Relaxed surfaces of LiLuMg18S4Se16 (P4/m)

Miller indices refer to the conventional cell with roughly a = 8.6 Å, c = 10.8 Å. A slab's termination, or an adsorbate's site, needn't be the most stable one. Unless it was free, the lattice is the bulk crystal's, which may come from another functional.

A (001) slab (1 Li, 1 Lu, 18 Mg, 4 S and 16 Se atoms), relaxed in r2SCAN+rVV10 with the first 20 atoms held:
40
Lattice="8.56 0 0 0 8.56 0 0 0 23.4016" pbc="T T F"
Se 0 0 10.314
Mg 5.987 0.861 10.333
Mg 0.861 2.573 10.333
Mg 4.28 4.28 10.329
Mg 7.699 5.987 10.333
Mg 2.573 7.699 10.333
Se 3.416 1.704 10.39
Se 6.856 3.416 10.39
Se 1.704 5.144 10.39
Se 5.144 6.856 10.39
Lu 0 0 13.048
S 5.992 0.837 13.048
Mg 3.416 1.68 13.048
S 0.837 2.568 13.048
Mg 6.88 3.416 13.048
Se 4.28 4.28 13.048
Mg 1.68 5.144 13.048
S 7.723 5.992 13.048
Mg 5.144 6.88 13.048
S 2.568 7.723 13.048
Li 0 0 7.573
Se 5.935 0.9 7.611
Se 0.9 2.625 7.611
Se 4.28 4.28 7.621
Se 7.66 5.935 7.611
Se 2.625 7.66 7.611
Mg 3.404 1.686 7.7
Mg 6.874 3.404 7.7
Mg 1.686 5.156 7.7
Mg 5.156 6.874 7.7
Mg 5.964 0.869 15.55
Mg 0.869 2.596 15.55
Mg 4.28 4.28 15.609
Mg 7.691 5.964 15.55
Mg 2.596 7.691 15.55
Se 3.41 1.7 15.817
Se 6.86 3.41 15.817
Se 1.7 5.15 15.817
Se 5.15 6.86 15.817
Se 0 0 15.881

A (130) slab (4 Li, 4 Lu, 72 Mg, 16 S and 64 Se atoms), relaxed in r2SCAN+rVV10:
160
Lattice="10.8561 0 0 0 27.0691 0 0 0 23.4474" pbc="T T F"
Se 0 24.338 7.374
Se 0 2.69 7.507
Se 2.757 5.429 7.514
Se 8.099 5.429 7.514
Se 0 8.141 7.543
Se 2.8 10.82 7.513
Se 8.056 10.82 7.513
Se 2.73 16.242 7.502
Se 8.126 16.242 7.502
Se 0 19.081 7.488
Se 2.825 21.666 7.534
Se 8.031 21.666 7.534
Se 2.757 27.05 7.546
Se 8.099 27.05 7.546
Se 5.428 2.701 7.595
Se 0 13.43 7.568
S 5.428 8.094 7.738
S 5.428 13.556 7.718
Li 0 16.235 7.748
S 5.428 18.935 7.729
S 5.428 24.391 7.726
Mg 2.719 2.703 7.785
Mg 8.137 2.703 7.785
Mg 0 5.421 7.788
Mg 2.791 8.12 7.809
Mg 8.065 8.12 7.809
Mg 0 10.82 7.801
Mg 2.717 13.522 7.806
Mg 8.139 13.522 7.806
Mg 2.701 18.962 7.789
Mg 8.155 18.962 7.789
Mg 0 21.702 7.799
Mg 2.7 24.361 7.794
Mg 8.156 24.361 7.794
Mg 0 26.998 7.807
Mg 5.428 5.477 7.854
Mg 5.428 10.761 7.851
Lu 5.428 16.235 7.867
Mg 5.428 21.665 7.902
Mg 5.428 27.035 7.888
Mg 2.707 5.411 10.24
Mg 8.149 5.411 10.24
Mg 0 18.976 10.193
Li 0 24.357 10.209
Mg 2.705 0.004 10.265
Mg 8.151 0.004 10.265
Mg 0 2.697 10.278
Mg 5.428 2.701 10.304
Mg 0 8.083 10.295
Mg 5.428 8.079 10.307
Mg 2.706 10.824 10.256
Mg 8.15 10.824 10.256
Mg 0 13.554 10.29
Mg 5.428 13.553 10.31
Mg 2.675 16.246 10.259
Mg 8.181 16.246 10.259
Mg 5.428 18.973 10.292
Mg 2.712 21.652 10.261
Mg 8.144 21.652 10.261
Se 0 0.033 10.395
S 5.428 0.005 10.435
Se 2.757 2.711 10.415
Se 8.099 2.711 10.415
Se 0 5.389 10.358
S 5.428 5.409 10.38
Se 2.738 8.11 10.429
Se 8.118 8.11 10.429
Se 0 10.803 10.418
Se 2.75 13.544 10.424
Se 8.106 13.544 10.424
S 5.428 16.225 10.42
Se 0 16.267 10.399
Se 2.748 18.944 10.404
Se 8.108 18.944 10.404
Se 0 21.644 10.401
S 5.428 21.669 10.426
Se 2.685 24.364 10.426
Lu 5.428 24.373 10.368
Se 8.171 24.364 10.426
Se 5.428 10.83 10.455
S 5.428 2.702 13.012
Se 2.685 5.412 13.021
Se 8.171 5.412 13.021
Se 0 8.132 13.047
S 5.428 8.107 13.021
Se 2.748 10.832 13.043
Se 8.108 10.832 13.043
Se 0 13.509 13.049
S 5.428 13.551 13.027
Se 2.75 16.232 13.023
Se 8.106 16.232 13.023
Se 5.428 18.946 12.993
Se 0 18.973 13.03
Se 2.738 21.666 13.019
Se 8.118 21.666 13.019
Se 2.757 27.065 13.032
Se 8.099 27.065 13.032
Mg 5.428 0.006 13.144
Se 0 2.673 13.052
Lu 5.428 5.403 13.079
Mg 5.428 16.223 13.137
Mg 5.428 21.697 13.141
Se 0 24.387 13.089
S 5.428 24.367 13.067
Mg 0 0.01 13.17
Mg 2.705 2.703 13.182
Mg 8.151 2.703 13.182
Li 0 5.419 13.239
Mg 2.712 8.124 13.186
Mg 8.144 8.124 13.186
Mg 5.428 10.803 13.155
Mg 2.675 13.53 13.188
Mg 8.181 13.53 13.188
Mg 0 16.222 13.158
Mg 2.706 18.952 13.192
Mg 8.15 18.952 13.192
Mg 0 21.693 13.153
Mg 2.707 24.365 13.207
Mg 8.149 24.365 13.207
Mg 0 10.8 13.255
Mg 5.428 8.111 15.546
Mg 5.428 2.741 15.559
Mg 0 2.778 15.64
Mg 0 8.074 15.649
Lu 5.428 13.541 15.58
Mg 2.717 16.254 15.642
Mg 8.139 16.254 15.642
Mg 0 18.956 15.646
Mg 5.428 19.015 15.597
Mg 2.791 21.657 15.639
Mg 8.065 21.657 15.639
Mg 5.428 24.299 15.593
Mg 2.719 0.004 15.662
Mg 8.137 0.004 15.662
Mg 2.7 5.415 15.654
S 5.428 5.385 15.722
Mg 8.156 5.415 15.654
Mg 2.701 10.814 15.658
S 5.428 10.842 15.718
Mg 8.155 10.814 15.658
Li 0 13.541 15.7
S 5.428 16.221 15.729
S 5.428 21.682 15.709
Mg 0 24.355 15.659
Se 0 0.017 15.94
Se 5.428 0.006 15.853
Se 2.757 2.726 15.901
Se 8.099 2.726 15.901
Se 2.825 8.11 15.913
Se 8.031 8.11 15.913
Se 2.73 13.534 15.946
Se 8.126 13.534 15.946
Se 0 16.346 15.879
Se 2.8 18.956 15.934
Se 8.056 18.956 15.934
Se 0 21.635 15.904
Se 2.757 24.347 15.933
Se 8.099 24.347 15.933
Se 0 10.695 15.96
Se 0 5.438 16.073

A (120) slab (3 Li, 3 Lu, 54 Mg, 12 S and 48 Se atoms), relaxed in r2SCAN+rVV10 with the first 48 atoms held:
120
Lattice="10.8561 0 0 0 19.1408 0 0 0 26.3571" pbc="T T F"
S 5.428 4.985 11.048
Se 0 4.931 11.081
Mg 2.713 4.97 11.067
Mg 8.143 4.97 11.067
Li 0 7.656 11.448
Se 2.694 7.656 11.448
Lu 5.428 7.656 11.448
Se 8.162 7.656 11.448
Mg 2.713 10.343 11.829
S 5.428 10.328 11.848
Mg 8.143 10.343 11.829
Se 0 10.382 11.815
Mg 0 13.011 12.247
Se 2.77 13.019 12.224
Mg 5.428 13.009 12.246
Se 8.086 13.019 12.224
Se 0 15.68 12.551
Mg 2.713 15.694 12.59
S 5.428 15.712 12.605
Mg 8.143 15.694 12.59
Mg 0 18.342 12.975
Mg 5.428 18.342 12.973
Se 2.77 18.364 12.983
Se 8.086 18.364 12.983
Se 0 1.914 13.362
Mg 2.709 1.914 13.362
Se 5.428 1.914 13.362
Mg 8.147 1.914 13.362
Mg 0 4.627 13.749
Se 2.77 4.604 13.742
Se 8.086 4.604 13.742
Mg 5.428 4.626 13.752
Mg 2.713 7.275 14.135
S 5.428 7.257 14.12
Mg 8.143 7.275 14.135
Se 0 7.289 14.174
Se 2.77 9.95 14.5
Se 8.086 9.95 14.5
Mg 0 9.957 14.478
Mg 5.428 9.96 14.478
Se 0 12.587 14.909
Mg 2.713 12.626 14.895
S 5.428 12.641 14.877
Mg 8.143 12.626 14.895
Li 0 15.313 15.276
Se 2.694 15.313 15.276
Lu 5.428 15.313 15.276
Se 8.162 15.313 15.276
Se 2.806 0.194 7.398
Se 8.05 0.194 7.398
Li 0 0.388 7.695
Lu 5.428 0.433 7.853
Se 0 2.909 7.896
Mg 2.67 2.735 8.129
Mg 8.186 2.735 8.129
S 5.428 2.904 8.167
Se 2.797 5.428 8.301
Se 8.059 5.428 8.301
Se 0 8.099 8.438
Mg 0 5.455 8.532
Mg 5.428 5.477 8.592
Mg 2.674 8.041 8.85
Mg 8.182 8.041 8.85
S 5.428 8.079 8.822
Se 2.758 10.708 9.065
Se 8.098 10.708 9.065
Mg 0 10.639 9.244
Mg 5.428 10.655 9.337
Se 0 13.375 9.392
Se 5.428 13.352 9.485
Mg 2.712 13.351 9.622
Mg 8.144 13.351 9.622
Se 2.773 16.023 9.842
Se 8.083 16.023 9.842
Mg 0 15.988 10.02
Mg 2.709 18.696 10.032
Mg 8.147 18.696 10.032
Mg 5.428 15.951 10.12
Se 0 18.693 10.195
S 5.428 18.686 10.256
Mg 0 2.309 10.583
Se 2.746 2.271 10.718
Se 8.11 2.271 10.718
Mg 5.428 2.389 10.734
S 5.428 17.973 15.587
Se 0 18.061 15.633
Mg 2.737 17.986 15.683
Mg 8.119 17.986 15.683
Se 2.756 1.635 16.162
Se 8.1 1.635 16.162
Mg 0 1.558 16.328
Mg 5.428 1.753 16.344
Mg 2.774 4.352 16.315
Mg 8.082 4.352 16.315
S 5.428 4.326 16.374
Se 0 4.263 16.495
Mg 5.428 6.901 16.623
Mg 0 6.931 16.711
Se 2.757 6.905 16.927
Se 8.099 6.905 16.927
Mg 2.718 9.584 17.095
Mg 8.138 9.584 17.095
Se 5.428 9.567 17.221
Se 0 9.567 17.321
Mg 5.428 12.292 17.382
Mg 0 12.296 17.478
Se 2.76 12.203 17.66
Se 8.096 12.203 17.66
Mg 2.687 14.821 17.847
Mg 8.169 14.821 17.847
S 5.428 14.864 17.889
Mg 5.428 17.603 18.09
Mg 0 17.502 18.189
Se 0 14.834 18.266
Se 2.789 17.395 18.407
Se 8.067 17.395 18.407
Mg 2.791 0.761 18.596
Mg 8.065 0.761 18.596
S 5.428 0.921 18.728
Se 0 0.896 18.933

A (110) slab (2 Li, 2 Lu, 36 Mg, 8 S and 32 Se atoms), relaxed in r2SCAN+rVV10:
80
Lattice="10.8561 0 0 0 12.1057 0 0 0 28.5339" pbc="T T F"
Se 2.784 11.041 7.595
Se 8.072 11.041 7.595
Mg 0 11.223 8.014
Mg 5.428 11.165 8.039
Se 0 1.584 8.473
Mg 2.677 1.208 8.934
Mg 8.179 1.208 8.934
S 5.428 1.324 8.992
Se 2.773 3.685 9.934
Se 8.083 3.685 9.934
Se 0 9.623 9.942
Mg 2.701 9.958 9.98
Mg 8.155 9.958 9.98
S 5.428 9.795 10.093
Mg 0 3.55 10.183
Mg 5.428 3.542 10.267
Se 0 6.024 11.133
Se 5.428 6.052 11.166
Li 0 12.04 11.34
Lu 5.428 0.036 11.353
Se 2.671 0.066 11.356
Se 8.185 0.066 11.356
Mg 2.706 5.918 11.353
Mg 8.15 5.918 11.353
Se 2.753 8.475 12.309
Se 8.103 8.475 12.309
Mg 2.704 2.528 12.385
Mg 8.152 2.528 12.385
Mg 0 8.482 12.364
Mg 5.428 8.482 12.364
Se 0 2.428 12.51
S 5.428 2.43 12.559
Mg 0 4.876 13.604
Mg 5.428 4.892 13.603
Se 2.761 4.841 13.721
Se 8.095 4.841 13.721
S 5.428 10.841 13.717
Mg 2.706 10.851 13.723
Mg 8.15 10.851 13.723
Se 0 10.849 13.761
Se 2.761 1.212 14.813
Se 8.095 1.212 14.813
Se 0 7.31 14.773
Mg 2.706 7.307 14.811
S 5.428 7.317 14.817
Mg 8.15 7.307 14.811
Mg 0 1.177 14.93
Mg 5.428 1.161 14.931
Se 0 3.625 16.024
S 5.428 3.623 15.975
Mg 2.704 3.525 16.149
Mg 8.152 3.525 16.149
Mg 0 9.677 16.169
Se 2.753 9.683 16.225
Mg 5.428 9.677 16.17
Se 8.103 9.683 16.225
Mg 2.706 0.135 17.181
Mg 8.15 0.135 17.181
Se 2.671 5.987 17.178
Lu 5.428 6.017 17.181
Se 8.185 5.987 17.178
Li 0 6.119 17.194
Se 0 0.029 17.401
Se 5.428 0.001 17.368
Mg 5.428 2.511 18.267
Mg 0 2.503 18.351
S 5.428 8.364 18.441
Se 2.773 2.368 18.6
Se 8.083 2.368 18.6
Mg 2.701 8.201 18.554
Mg 8.155 8.201 18.554
Se 0 8.536 18.592
S 5.428 4.729 19.542
Mg 2.677 4.845 19.6
Mg 8.179 4.845 19.6
Se 0 4.468 20.061
Mg 0 6.935 20.52
Mg 5.428 6.994 20.494
Se 2.784 7.117 20.939
Se 8.072 7.117 20.939
